Relaxed point defects in HfTi2O6 (C2/m)

Each is one defect in a periodic cell, named by the atoms that it adds and removes. Nearby atoms may have rearranged, and its site needn't be the most stable one. Unless it was free, the lattice is the bulk crystal's, which may come from another functional.

Ti in place of one O atom (Hf8O47Ti17, charge +6), loosely relaxed in r2SCAN:
72
Lattice="3.19 -7.2464 -5.8089 -3.19 -7.2464 5.8089 -9.8204 0 -0.0013" pbc="T T T"
O -0.778 -7.302 -5.292
O 1.982 -7.278 -4.155
O -5.187 -7.061 -4.228
O -2.884 -5.264 -4.168
O -2.892 -9.192 -4.115
Ti -4.748 -9.099 -3.858
Ti 0.217 -7.261 -3.777
Ti -4.645 -5.363 -3.598
O -0.238 -5.497 -3.321
O -0.232 -8.978 -3.206
O -6.388 -8.962 -2.626
O -6.451 -5.435 -2.637
O -2.225 -7.208 -2.435
Ti -1.869 -5.347 -2.387
Ti -6.795 -10.765 -2.268
Ti -1.943 -9.096 -2.318
Ti -7.017 -7.199 -2.305
Ti -6.915 -3.677 -2.307
O -1.381 -3.536 -2.225
O -1.406 -10.853 -1.972
O -3.881 -5.314 -1.785
O -8.668 -3.659 -1.815
O -8.593 -10.825 -1.714
O -8.678 -7.147 -1.675
O -3.814 -9.041 -1.564
Ti -3.818 -7.192 -1.276
O -5.653 -7.172 -0.904
O -1.136 -5.558 -0.664
O -1.143 -8.748 -0.619
O -5.997 -3.709 -0.62
O -6.052 -10.81 -0.537
O -1.211 -1.809 -0.49
O -0.689 -12.712 -0.447
Hf -5.125 -12.781 -0.226
Hf -0.176 -10.523 -0.178
Hf -0.223 -3.697 -0.236
Hf -5.138 -1.796 -0.202
Hf -0.037 -0.2 -0.044
Hf -4.834 -9.456 0.238
Hf -9.67 -7.1 0.151
O -8.74 -8.969 0.407
Hf -4.794 -5.036 0.351
O -8.746 -2.076 0.38
O -3.627 -6.958 0.474
O -3.846 -11.151 0.568
O -8.774 -5.228 0.595
O -3.82 -3.34 0.659
O -1.192 -10.7 1.623
O -6.114 -8.986 1.715
O -1.1 -3.685 1.693
O -8.468 -10.946 1.814
O -1.179 -7.162 1.754
O -6.029 -5.385 1.831
O -3.543 -9.036 2.003
Ti -7.924 -9.073 2.081
O -8.456 -7.225 2.129
Ti -2.906 -10.866 2.179
Ti -7.834 -5.383 2.222
Ti -2.922 -7.206 2.308
O -3.501 -5.337 2.295
Ti -2.811 -3.553 2.302
O -8.193 -3.592 2.555
O -9.459 -9.097 3.484
Ti -10.058 -7.255 3.521
Ti -5.254 -9.002 3.611
O -4.551 -7.255 3.574
O -9.423 -5.444 3.642
Ti -5.058 -5.453 3.82
O -7.008 -9.093 4.022
O -11.856 -7.312 4.056
O -6.846 -5.565 4.173
O -9.386 -7.301 5.288

Ti in place of one O atom (Hf8O47Ti17, charge +3, atomic moments summing to 2.5 μB), loosely relaxed in r2SCAN:
72
Lattice="3.19 -7.2464 -5.8089 -3.19 -7.2464 5.8089 -9.8204 0 -0.0013" pbc="T T T"
O -0.697 -7.246 -5.31
O 2.007 -7.247 -4.18
O -2.816 -8.968 -4.11
O -2.816 -5.519 -4.11
Ti 0.182 -7.248 -3.759
Ti -4.614 -9.003 -3.628
Ti -4.613 -5.491 -3.625
O -0.114 -8.974 -3.167
O -0.115 -5.52 -3.167
O -4.964 -7.246 -3.132
O -1.602 -10.899 -2.643
O -1.601 -3.594 -2.643
Ti -6.883 -7.248 -2.469
O -6.382 -9.057 -2.366
O -6.382 -5.439 -2.353
Ti -1.999 -9.125 -2.166
Ti -1.998 -5.369 -2.172
Ti -6.956 -10.801 -2.131
Ti -6.949 -3.691 -2.132
O -1.496 -7.246 -2.032
O -3.781 -9.251 -1.688
O -3.78 -5.244 -1.689
O -8.705 -10.898 -1.604
O -8.702 -3.594 -1.607
O -8.417 -7.252 -1.408
O -1.041 -12.512 -0.565
O -1.04 -1.982 -0.572
O -5.974 -10.797 -0.479
O -1.157 -9.286 -0.519
O -1.154 -5.201 -0.524
O -5.975 -3.691 -0.479
Hf -0.341 -7.245 -0.261
Hf -5.123 -12.686 -0.194
Hf -5.127 -1.802 -0.192
Hf -4.593 -9.319 0.194
Hf -4.597 -5.176 0.189
Hf -9.651 -3.662 0.245
Hf -9.647 -10.834 0.25
O -3.895 -7.248 0.408
Ti -7.39 -7.249 0.478
O -8.735 -12.917 0.579
O -3.751 -11.164 0.579
O -8.816 -8.842 0.583
O -8.815 -5.656 0.577
O -3.754 -3.329 0.576
O -8.732 -1.572 0.576
O -6.144 -8.748 1.427
O -6.148 -5.752 1.411
O -1.167 -7.242 1.626
O -1.154 -10.86 1.827
O -1.154 -3.635 1.828
O -8.407 -10.893 2.021
O -8.399 -3.601 2.006
O -3.516 -9.088 2.088
Ti -2.963 -7.246 2.082
O -3.523 -5.405 2.088
Ti -2.954 -3.497 2.249
Ti -2.95 -10.997 2.256
Ti -7.822 -9.1 2.284
Ti -7.819 -5.392 2.279
O -8.277 -7.246 2.471
Ti -10.046 -7.243 3.522
O -4.491 -7.246 3.636
O -9.468 -5.379 3.648
O -9.469 -9.108 3.652
Ti -5.089 -9.091 3.657
Ti -5.083 -5.399 3.664
O -11.841 -7.246 3.952
O -6.891 -5.401 4.048
O -6.893 -9.094 4.052
O -9.309 -7.242 5.252
Hf -3.268 -7.249 5.576

Ti in place of one O atom (Hf8O47Ti17, charge +1, atomic moments summing to 0.9 μB), loosely relaxed in r2SCAN:
72
Lattice="3.19 -7.2464 -5.8089 -3.19 -7.2464 5.8089 -9.8204 0 -0.0013" pbc="T T T"
O -0.67 -7.236 -5.303
O 2.049 -7.249 -4.215
O -2.817 -8.969 -4.105
O -2.82 -5.519 -4.106
Ti 0.282 -7.246 -3.771
Ti -4.643 -9.007 -3.657
Ti -4.641 -5.485 -3.645
O -0.132 -8.961 -3.195
O -0.131 -5.529 -3.184
O -4.91 -7.246 -3.116
O -1.599 -10.889 -2.641
O -1.601 -3.604 -2.638
O -6.367 -9.088 -2.458
O -6.368 -5.41 -2.442
Ti -6.762 -7.247 -2.286
Ti -2.013 -9.113 -2.181
Ti -2.011 -5.382 -2.183
Ti -6.963 -10.803 -2.109
Ti -6.961 -3.686 -2.118
O -1.57 -7.248 -1.97
O -3.784 -9.279 -1.694
O -3.784 -5.216 -1.696
O -8.72 -10.886 -1.603
O -8.718 -3.605 -1.605
O -8.444 -7.255 -1.441
O -1.043 -12.488 -0.596
O -1.04 -2.005 -0.596
O -6.004 -10.763 -0.454
O -1.138 -9.297 -0.529
O -1.14 -5.196 -0.528
O -6.004 -3.729 -0.457
Hf -0.341 -7.249 -0.271
Hf -5.129 -12.685 -0.187
Hf -5.13 -1.814 -0.185
Hf -9.661 -10.831 0.244
Hf -4.611 -9.254 0.199
Hf -4.619 -5.242 0.192
Hf -9.667 -3.667 0.235
O -3.877 -7.248 0.394
Ti -7.377 -7.251 0.489
O -8.721 -1.545 0.545
O -8.728 -12.936 0.553
O -3.773 -11.138 0.573
O -8.799 -8.823 0.582
O -8.803 -5.674 0.576
O -3.777 -3.358 0.57
O -6.13 -8.755 1.525
O -6.129 -5.753 1.516
O -1.14 -7.251 1.625
O -1.163 -10.841 1.825
O -1.157 -3.653 1.828
O -8.365 -3.615 1.932
O -8.378 -10.877 1.957
O -3.518 -9.092 2.088
Ti -2.928 -7.242 2.12
O -3.52 -5.401 2.082
Ti -2.97 -10.991 2.243
Ti -2.967 -3.502 2.238
Ti -7.849 -9.091 2.316
Ti -7.844 -5.401 2.305
O -8.258 -7.245 2.516
Ti -10.047 -7.246 3.499
Ti -5.103 -9.091 3.621
Ti -5.106 -5.399 3.62
O -9.464 -9.141 3.679
O -4.529 -7.245 3.653
O -9.46 -5.344 3.672
O -11.861 -7.237 3.945
O -6.895 -9.122 4.072
O -6.897 -5.365 4.068
O -9.269 -7.247 5.26
Hf -3.317 -7.243 5.569

Ti in place of one O atom (Hf8O47Ti17, charge +5, atomic moments summing to 0.9 μB), loosely relaxed in r2SCAN:
72
Lattice="3.19 -7.2464 -5.8089 -3.19 -7.2464 5.8089 -9.8204 0 -0.0013" pbc="T T T"
O -0.752 -7.312 -5.298
O -5.188 -7.069 -4.222
O -2.897 -5.271 -4.193
O -2.903 -9.199 -4.141
O 1.98 -7.285 -4.119
Ti -4.754 -9.097 -3.829
Ti 0.206 -7.259 -3.756
Ti -4.662 -5.368 -3.59
O -0.202 -5.465 -3.354
O -0.189 -9.008 -3.215
O -6.467 -5.432 -2.652
O -6.406 -8.965 -2.604
O -2.038 -7.217 -2.542
Ti -1.897 -5.347 -2.421
Ti -6.817 -10.766 -2.263
Ti -1.964 -9.091 -2.347
Ti -6.943 -3.681 -2.313
Ti -6.981 -7.196 -2.231
O -1.351 -3.522 -2.237
O -1.381 -10.86 -1.973
O -3.881 -5.304 -1.818
O -8.677 -3.638 -1.798
O -8.596 -10.851 -1.691
O -3.832 -9.034 -1.633
O -8.654 -7.133 -1.626
Ti -3.595 -7.173 -1.295
O -5.586 -7.16 -0.874
O -1.156 -5.555 -0.663
O -1.183 -8.737 -0.603
O -6.002 -3.725 -0.639
O -6.049 -10.789 -0.543
O -1.237 -1.819 -0.487
O -0.709 -12.716 -0.428
Hf -5.115 -12.763 -0.224
Hf -0.196 -10.506 -0.177
Hf -0.24 -3.701 -0.231
Hf -5.122 -1.828 -0.203
Hf -0.065 -0.22 -0.003
Hf -4.86 -9.383 0.179
Hf -9.691 -7.089 0.155
Hf -4.835 -5.102 0.316
O -8.763 -8.961 0.413
O -8.783 -2.078 0.416
O -3.853 -11.091 0.537
O -3.563 -6.941 0.484
O -8.797 -5.227 0.611
O -3.836 -3.399 0.65
O -1.203 -10.682 1.627
O -6.127 -8.97 1.692
O -1.115 -3.698 1.703
O -8.468 -10.947 1.794
O -1.178 -7.158 1.782
O -6.05 -5.408 1.807
O -3.58 -9.009 1.991
Ti -7.93 -9.073 2.079
O -8.461 -7.225 2.14
Ti -2.935 -10.865 2.161
Ti -7.841 -5.38 2.231
Ti -2.929 -7.207 2.332
O -3.533 -5.358 2.32
Ti -2.835 -3.559 2.305
O -8.203 -3.595 2.561
O -9.463 -9.102 3.492
Ti -10.067 -7.259 3.545
Ti -5.249 -9.01 3.591
O -4.56 -7.258 3.59
O -9.43 -5.445 3.664
Ti -5.047 -5.444 3.834
O -7.007 -9.126 4.009
O -11.86 -7.32 4.093
O -6.848 -5.548 4.168
O -9.357 -7.311 5.291
